Relaxed crystal structures

V4Ge2C (Pmma), relaxed in r2SCAN:
{"group": "Pmma", "cell": {"a": 12.238, "b": 2.86, "c": 5.136}, "sites": [["V", "4i", 0.0805, 0, 0.6458], ["V", "4j", 0.0937, 0.5, 0.1462], ["Ge", "2e", 0.25, 0, 0.3341], ["Ge", "2f", 0.25, 0.5, 0.8079], ["C", "2a", 0, 0, 0]]}

V6GeAs (Pm-3), relaxed in r2SCAN:
{"group": "Pm-3", "cell": {"a": 4.721}, "sites": [["V", "6f", 0.2523, 0, 0.5], ["Ge", "1a", 0, 0, 0], ["As", "1b", 0.5, 0.5, 0.5]]}

V2Rh5Ge (Cmmm), relaxed in r2SCAN:
{"group": "Cmmm", "cell": {"a": 8.01, "b": 7.078, "c": 3.853}, "sites": [["Ge", "2a", 0, 0, 0], ["V", "4h", 0.2856, 0, 0.5], ["Rh", "2b", 0.5, 0, 0], ["Rh", "4e", 0.25, 0.25, 0], ["Rh", "4j", 0, 0.2169, 0.5]]}

TaVGeC (P63mc), relaxed in r2SCAN:
{"group": "P6_3mc", "cell": {"a": 3.138, "c": 12.184}, "sites": [["Ta", "2b", "1/3", "2/3", 0.0985], ["V", "2b", "1/3", "2/3", 0.4171], ["Ge", "2b", "1/3", "2/3", 0.7661], ["C", "2a", 0, 0, -0.0006]]}
